Relaxed structures: SrBiAsO5

In SrBiAsO5, one O atom in 30 (site 5 of 5) was replaced by N, S or Cl. All runs used one cell of 48 atoms, in which the atoms and the lattice relaxed.

SrBiAsO5 (P-1), relaxed in r2SCAN:
{"group": "P-1", "cell": {"a": 5.858, "b": 7.065, "c": 7.11, "alpha": 105.66, "beta": 110.59, "gamma": 100.43}, "sites": [["As", "2i", 0.1799, 0.656, 0.3673], ["Bi", "2i", 0.409, 0.7449, 0.9648], ["O", "2i", 0.0436, 0.2261, 0.6316], ["O", "2i", 0.0532, 0.4061, 0.2005], ["O", "2i", 0.2602, 0.9941, 0.9692], ["O", "2i", 0.3717, 0.6667, 0.6156], ["O", "2i", 0.3882, 0.8004, 0.3034], ["Sr", "2i", 0.1817, 0.1149, 0.3286]]}

SrBiAsO5 (P-1), relaxed in PBEsol:
{"group": "P-1", "cell": {"a": 5.833, "b": 7.045, "c": 7.091, "alpha": 105.31, "beta": 110.91, "gamma": 100.3}, "sites": [["As", "2i", 0.1787, 0.6556, 0.3685], ["Bi", "2i", 0.4103, 0.7451, 0.9673], ["O", "2i", 0.0471, 0.2248, 0.6314], ["O", "2i", 0.0513, 0.4045, 0.2002], ["O", "2i", 0.2579, 0.9948, 0.9696], ["O", "2i", 0.3757, 0.6651, 0.6184], ["O", "2i", 0.3892, 0.8024, 0.305], ["Sr", "2i", 0.1821, 0.1138, 0.3277]]}

N substituting for O (site 5 of 5) in SrBiAsO5 (P-1), 1 in 30, spin-polarized, relaxed in r2SCAN:
48
Lattice="4.5367 6.8979 -0.0097 3.7916 -4.5032 -6.1836 -9.3523 2.4956 -6.2802" pbc="T T T"
O 0.833 2.758 -10.56
Sr -0.927 4.867 -10.433
As -0.355 1.598 -10.157
O -3.271 -0.65 -10.062
O -1.816 2.412 -10.13
O -1.295 -1.994 -8.558
O -5.778 1.097 -8.65
O 0.143 1.052 -8.626
O -2.648 4.931 -8.577
As -4.123 5.724 -8.573
As -2.763 -1.188 -8.533
Sr 2.319 2.449 -8.281
Sr -3.545 2.453 -8.278
O -5.307 4.546 -8.189
O 0.588 4.547 -8.133
O -2.747 0.132 -7.481
O 3.126 0.115 -7.458
O -4.131 7.044 -7.517
Bi -0.636 0.763 -6.468
O -7.737 2.516 -6.468
O 4.038 2.531 -6.455
Bi -2.005 7.684 -6.52
Bi 5.188 0.783 -6.401
O -1.83 2.488 -6.43
O -5.09 2.419 -6.058
Bi 0.972 -2.771 -5.965
O 0.81 2.404 -6.04
O 6.676 2.369 -5.999
Bi -6.277 4.148 -6.038
Bi -0.386 4.131 -6.006
O 3.09 -2.19 -4.955
O -4.162 4.774 -5.02
O 1.721 4.761 -4.992
O -1.606 0.337 -4.33
N 4.395 0.348 -4.317
Sr -3.356 2.449 -4.214
Sr 2.512 2.455 -4.19
As 3.126 -0.847 -3.921
O 1.653 -0.032 -3.878
As 1.737 6.08 -3.936
O 0.272 6.891 -3.924
O -1.154 3.809 -3.845
O 4.731 3.782 -3.82
O 2.237 5.524 -2.409
O 0.808 2.474 -2.318
As -0.659 3.281 -2.31
Sr -0.1 -0.006 -2.039
O -1.845 2.119 -1.901

N substituting for O (site 5 of 5) in SrBiAsO5 (P-1), 1 in 30, spin-polarized, relaxed in PBEsol:
48
Lattice="4.5246 6.8818 0.0091 3.7891 -4.5145 -6.1872 -9.3077 2.4598 -6.2299" pbc="T T T"
O 0.861 2.717 -10.511
Sr -0.892 4.803 -10.383
As -0.334 1.547 -10.108
O -1.799 2.372 -10.079
O -3.267 -0.668 -10.041
O 0.185 0.998 -8.573
O -5.714 1.063 -8.603
O -1.26 -2.024 -8.542
As -2.733 -1.21 -8.512
O -2.599 4.88 -8.534
As -4.08 5.683 -8.521
Sr -3.523 2.423 -8.246
Sr 2.317 2.425 -8.241
O -5.268 4.495 -8.131
O 0.602 4.493 -8.096
O -4.085 7.008 -7.454
O -2.721 0.115 -7.448
O 3.145 0.091 -7.434
Bi -1.977 7.638 -6.465
Bi -0.626 0.73 -6.428
O -7.709 2.489 -6.426
O -1.829 2.46 -6.392
O 4.01 2.528 -6.431
Bi 5.15 0.773 -6.35
Bi 0.985 -2.768 -5.958
O 6.668 2.328 -5.969
O -5.045 2.385 -6.017
O 0.831 2.365 -6.01
Bi -6.24 4.12 -6.001
Bi -0.371 4.098 -5.976
O 3.078 -2.228 -4.96
O -4.141 4.726 -4.974
O 1.713 4.707 -4.941
O -1.591 0.314 -4.291
N 4.387 0.353 -4.317
Sr -3.333 2.412 -4.189
Sr 2.525 2.409 -4.173
As 3.13 -0.854 -3.939
O 1.63 -0.061 -3.89
As 1.732 6.032 -3.874
O 0.265 6.859 -3.861
O -1.165 3.797 -3.826
O 4.696 3.783 -3.815
O 0.833 2.443 -2.309
As -0.638 3.26 -2.294
O 2.261 5.473 -2.343
Sr -0.092 -0.018 -2.036
O -1.829 2.087 -1.883

N substituting for O (site 5 of 5) in SrBiAsO5 (P-1), 1 in 30, spin-polarized, relaxed in HSE06:
48
Lattice="4.5336 6.9166 0.0002 3.8416 -4.559 -6.237 -9.4461 2.5592 -6.3402" pbc="T T T"
O 0.792 2.746 -10.669
Sr -0.99 4.873 -10.526
O -3.321 -0.714 -10.182
As -0.379 1.608 -10.201
O -1.833 2.424 -10.163
O -1.325 -2.005 -8.686
O 0.148 1.115 -8.668
O -5.817 1.176 -8.69
O -2.729 4.976 -8.703
As -4.197 5.772 -8.685
As -2.785 -1.196 -8.649
Sr -3.582 2.505 -8.345
Sr 2.334 2.462 -8.338
O -5.365 4.619 -8.233
O 0.581 4.582 -8.168
O -4.164 7.123 -7.678
O 3.186 0.103 -7.613
O -2.73 0.157 -7.649
Bi -0.684 0.794 -6.552
Bi -2.103 7.762 -6.591
Bi 5.208 0.765 -6.488
O -1.854 2.513 -6.499
O 4.067 2.502 -6.504
O -7.807 2.569 -6.535
O 0.783 2.411 -6.077
O -5.161 2.456 -6.107
Bi -6.327 4.176 -6.065
Bi 1.018 -2.838 -5.996
O 6.703 2.34 -6.037
Bi -0.39 4.13 -6.028
O -4.275 4.813 -4.966
O 3.079 -2.234 -4.898
O 1.658 4.766 -4.935
O -1.648 0.336 -4.404
N 4.422 0.292 -4.366
Sr -3.419 2.461 -4.262
Sr 2.494 2.443 -4.23
As 3.15 -0.877 -3.899
O 4.725 3.713 -3.877
O -1.215 3.779 -3.906
As 1.713 6.118 -3.928
O 0.253 6.928 -3.902
O 1.703 -0.032 -3.846
O 0.771 2.493 -2.396
As -0.691 3.301 -2.368
O 2.243 5.622 -2.399
Sr -0.087 0.021 -2.049
O -1.855 2.157 -1.892

S substituting for O (site 5 of 5) in SrBiAsO5 (P-1), 1 in 30, relaxed in r2SCAN:
48
Lattice="4.5375 6.8689 -0.0695 3.7414 -4.3976 -6.2246 -9.5727 2.6824 -6.7063" pbc="T T T"
O 0.621 2.989 -10.951
Sr -1.252 4.993 -10.878
O -3.595 -0.526 -10.362
As -0.496 1.802 -10.44
O -1.967 2.573 -10.298
O 0.107 1.241 -8.955
O -6.029 1.355 -8.965
O -2.963 5.141 -9.017
As -4.448 5.925 -9.041
O -1.528 -1.775 -8.912
As -3.016 -1.006 -8.84
Sr 2.222 2.654 -8.557
O -5.608 4.821 -8.453
Sr -3.727 2.691 -8.437
O 0.394 4.685 -8.394
O 1.82 -2.23 -8.213
O -4.377 7.331 -8.089
O -2.942 0.332 -7.808
O 2.979 0.314 -7.786
Bi 5.183 0.867 -6.999
Bi -2.294 7.843 -6.942
Bi -0.778 0.914 -6.825
O 4.008 2.611 -6.76
O -7.968 2.734 -6.795
O -1.923 2.674 -6.757
O 0.703 2.512 -6.293
O -5.315 2.561 -6.341
Bi -6.469 4.316 -6.254
O 6.638 2.401 -6.208
Bi -0.466 4.254 -6.231
Bi 0.918 -2.746 -5.992
O -4.324 4.881 -5.277
O 1.716 4.852 -5.277
O 2.944 -2.269 -4.789
O -1.737 0.584 -4.729
Sr -3.538 2.551 -4.49
S 4.666 0.397 -4.386
Sr 2.392 2.486 -4.421
As 1.742 6.223 -4.291
O 0.223 6.921 -4.169
O -1.329 3.792 -4.092
O 1.623 -0.007 -3.88
O 4.609 3.674 -3.904
As 3.053 -0.887 -3.826
O 2.378 5.756 -2.789
O 0.701 2.602 -2.566
As -0.813 3.335 -2.544
Sr -0.052 0.151 -2.013

S substituting for O (site 5 of 5) in SrBiAsO5 (P-1), 1 in 30, relaxed in PBEsol:
48
Lattice="4.4856 6.8206 -0.066 3.6938 -4.3665 -6.2027 -9.5893 2.7422 -6.8215" pbc="T T T"
O 0.523 3.062 -11.045
Sr -1.369 5.008 -11.005
As -0.568 1.853 -10.503
O -3.698 -0.494 -10.432
O -2.064 2.605 -10.375
O -6.027 1.431 -9.06
O -3.034 5.183 -9.143
As -4.537 5.956 -9.147
O -1.577 -1.702 -8.983
O 0.061 1.321 -9.009
As -3.087 -0.951 -8.906
Sr 2.144 2.699 -8.544
Sr -3.782 2.76 -8.521
O -5.667 4.829 -8.519
O 0.303 4.671 -8.407
O 1.773 -2.232 -8.168
O -4.468 7.377 -8.193
O -3.016 0.413 -7.885
O 2.874 0.362 -7.803
Bi -2.39 7.845 -7.058
Bi 5.07 0.873 -7.013
Bi -0.869 0.946 -6.909
O -8.002 2.805 -6.901
O -2.004 2.724 -6.821
O 3.899 2.629 -6.744
O -5.337 2.58 -6.429
O 0.644 2.503 -6.326
Bi -6.479 4.355 -6.324
O 6.555 2.368 -6.186
Bi -0.514 4.261 -6.238
Bi 0.9 -2.709 -5.963
O -4.336 4.876 -5.353
O 1.658 4.81 -5.279
O 2.929 -2.267 -4.779
O -1.777 0.631 -4.8
Sr -3.592 2.544 -4.606
Sr 2.327 2.451 -4.48
S 4.662 0.426 -4.383
As 1.685 6.205 -4.301
O 0.151 6.892 -4.174
O -1.419 3.755 -4.127
O 1.607 0.009 -3.858
O 4.497 3.64 -3.893
As 3.051 -0.871 -3.81
O 2.365 5.779 -2.795
O 0.683 2.623 -2.61
As -0.857 3.328 -2.576
Sr -0.038 0.184 -1.985

S substituting for O (site 5 of 5) in SrBiAsO5 (P-1), 1 in 30, relaxed in HSE06:
48
Lattice="4.5363 6.9015 -0.0611 3.7533 -4.435 -6.2584 -9.664 2.7478 -6.8094" pbc="T T T"
O 0.528 3.006 -11.116
Sr -1.337 5.036 -11.012
O -3.656 -0.59 -10.482
As -0.561 1.85 -10.525
O -2.025 2.63 -10.388
O -3.052 5.202 -9.179
As -4.527 5.993 -9.17
O -6.088 1.452 -9.059
O -1.572 -1.771 -9.038
As -3.055 -1.002 -8.953
O 0.062 1.369 -9.027
Sr 2.206 2.699 -8.597
Sr -3.777 2.76 -8.557
O -5.653 4.919 -8.5
O 0.391 4.751 -8.403
O -4.418 7.424 -8.267
O 1.862 -2.212 -8.187
O -2.95 0.385 -7.996
O 3.022 0.345 -7.95
Bi 5.164 0.903 -7.068
Bi -2.386 7.944 -7.064
Bi -0.854 0.96 -6.94
O -8.035 2.798 -6.895
O 4.001 2.627 -6.787
O -1.972 2.719 -6.847
O -5.383 2.603 -6.442
O 0.656 2.522 -6.341
Bi -6.518 4.348 -6.312
O 6.636 2.398 -6.232
Bi -0.492 4.254 -6.248
Bi 5.468 4.109 -6.052
O -4.433 4.918 -5.256
O 1.628 4.856 -5.204
O -1.838 0.572 -4.861
O 2.907 -2.307 -4.733
Sr -3.615 2.562 -4.591
Sr 2.363 2.467 -4.475
S 4.668 0.347 -4.434
As 1.682 6.276 -4.298
O 0.173 6.98 -4.169
O -1.39 3.734 -4.143
O 1.645 -0.008 -3.856
O 4.581 3.623 -3.927
As 3.06 -0.901 -3.816
O 2.357 5.914 -2.787
O 0.683 2.617 -2.639
As -0.823 3.354 -2.595
Sr -0.03 0.176 -1.996

Cl substituting for O (site 5 of 5) in SrBiAsO5 (P-1), 1 in 30, spin-polarized, relaxed in r2SCAN:
48
Lattice="4.6099 7.0267 -0.0507 3.7326 -4.471 -6.2289 -9.4571 2.5527 -6.529" pbc="T T T"
O 0.733 2.85 -10.843
Sr -1.084 4.88 -10.701
As -0.394 1.68 -10.315
O -3.514 -0.665 -10.247
O -1.854 2.471 -10.149
O -1.456 -1.938 -8.801
O 0.213 1.15 -8.816
O -5.875 1.352 -8.844
O -2.791 5.123 -8.788
As -4.259 5.941 -8.848
As -2.925 -1.134 -8.722
Sr 2.301 2.636 -8.492
Sr -3.616 2.602 -8.27
O 0.535 4.716 -8.289
O -5.462 4.885 -8.258
O 1.849 -2.244 -8.191
O -4.15 7.363 -7.917
O -2.822 0.211 -7.701
O 3.083 0.277 -7.72
Bi 5.303 0.895 -6.926
Bi -2.091 7.906 -6.83
Bi -0.644 0.865 -6.692
O -7.857 2.623 -6.661
O 4.07 2.592 -6.714
O -1.835 2.59 -6.611
O 6.728 2.475 -6.305
O -5.193 2.494 -6.208
O 0.797 2.509 -6.207
Bi -0.404 4.235 -6.158
Bi -6.373 4.222 -6.122
Bi 5.484 4.162 -6.056
O 1.751 4.897 -5.203
O -4.241 4.811 -5.112
O 2.694 -2.522 -4.606
O -1.67 0.43 -4.596
Cl 4.908 0.901 -4.258
Sr -3.425 2.493 -4.341
Sr 2.453 2.551 -4.302
As 1.799 6.269 -4.219
O 0.314 7.029 -4.111
O 1.681 0.035 -3.958
O -1.215 3.825 -4.025
As 3.047 -0.976 -3.939
O 4.631 3.858 -3.865
O 2.393 5.768 -2.703
O 0.76 2.581 -2.477
As -0.726 3.369 -2.465
Sr -0.057 0.118 -2.101

Cl substituting for O (site 5 of 5) in SrBiAsO5 (P-1), 1 in 30, spin-polarized, relaxed in PBEsol:
48
Lattice="4.5762 6.9892 -0.035 3.7271 -4.4753 -6.2374 -9.4258 2.5493 -6.5231" pbc="T T T"
O 0.727 2.839 -10.836
Sr -1.091 4.845 -10.706
O -3.521 -0.667 -10.262
As -0.403 1.657 -10.305
O -1.875 2.452 -10.153
O -1.433 -1.949 -8.814
O 0.22 1.13 -8.8
O -5.826 1.323 -8.826
O -2.775 5.081 -8.791
As -4.252 5.903 -8.85
As -2.91 -1.139 -8.735
Sr 2.282 2.61 -8.47
Sr -3.609 2.586 -8.265
O 0.515 4.662 -8.279
O -5.456 4.831 -8.256
O 1.84 -2.283 -8.193
O -4.151 7.331 -7.906
O -2.808 0.214 -7.704
O 3.063 0.263 -7.715
Bi 5.263 0.856 -6.913
Bi -2.106 7.858 -6.808
Bi -0.661 0.844 -6.686
O -7.843 2.621 -6.659
O 4.029 2.56 -6.699
O -1.854 2.579 -6.603
O 6.711 2.425 -6.288
O -5.16 2.47 -6.202
O 0.799 2.478 -6.198
Bi -6.341 4.208 -6.121
Bi -0.404 4.211 -6.149
Bi 5.465 4.124 -6.05
O 1.729 4.848 -5.18
O -4.234 4.78 -5.099
O 2.708 -2.522 -4.634
O -1.664 0.439 -4.589
Sr -3.421 2.471 -4.348
Sr 2.432 2.517 -4.305
Cl 4.886 0.894 -4.247
As 1.775 6.226 -4.185
O 0.282 6.99 -4.073
O -1.247 3.811 -4.025
As 3.051 -0.972 -3.933
O 1.665 0.034 -3.939
O 4.585 3.829 -3.873
O 2.399 5.723 -2.67
O 0.766 2.569 -2.474
As -0.732 3.353 -2.463
Sr -0.05 0.119 -2.084

Cl substituting for O (site 5 of 5) in SrBiAsO5 (P-1), 1 in 30, spin-polarized, relaxed in HSE06:
48
Lattice="4.6125 7.0542 -0.0528 3.7581 -4.5022 -6.2551 -9.5615 2.629 -6.6221" pbc="T T T"
Sr -1.167 4.943 -10.807
O -3.568 -0.704 -10.359
As -0.455 1.745 -10.388
O -1.908 2.542 -10.232
As -4.347 6.011 -8.978
O -1.497 -1.922 -8.913
O 0.172 1.282 -8.881
O -5.939 1.417 -8.925
O -2.896 5.175 -8.934
As -2.961 -1.118 -8.829
Sr 2.295 2.686 -8.534
Sr -3.664 2.674 -8.38
O 0.527 4.791 -8.316
O -5.533 4.998 -8.316
O 1.885 -2.214 -8.182
O -4.186 7.463 -8.11
O -2.827 0.266 -7.874
O 3.137 0.316 -7.892
Bi 5.299 0.94 -6.993
Bi -2.186 8.01 -6.945
Bi -0.721 0.916 -6.8
O -7.929 2.693 -6.756
O -1.876 2.643 -6.707
O 4.079 2.617 -6.743
O 6.735 2.482 -6.312
O -5.264 2.552 -6.306
O 0.753 2.527 -6.249
Bi -0.423 4.242 -6.177
Bi -6.425 4.267 -6.178
Bi 5.51 4.157 -6.041
O -4.357 4.863 -5.09
O 1.673 4.906 -5.124
O -1.765 0.44 -4.724
O -3.11 7.389 -4.729
O 2.682 -2.55 -4.555
Sr -3.505 2.515 -4.426
Sr 2.431 2.527 -4.355
Cl 4.899 0.839 -4.299
As 1.754 6.328 -4.227
O -1.281 3.775 -4.09
O 0.271 7.084 -4.113
As 3.053 -1.005 -3.91
O 1.702 0.014 -3.918
O 4.617 3.795 -3.904
O 2.393 5.936 -2.701
O 0.734 2.601 -2.556
As -0.744 3.394 -2.528
Sr -0.034 0.154 -2.067
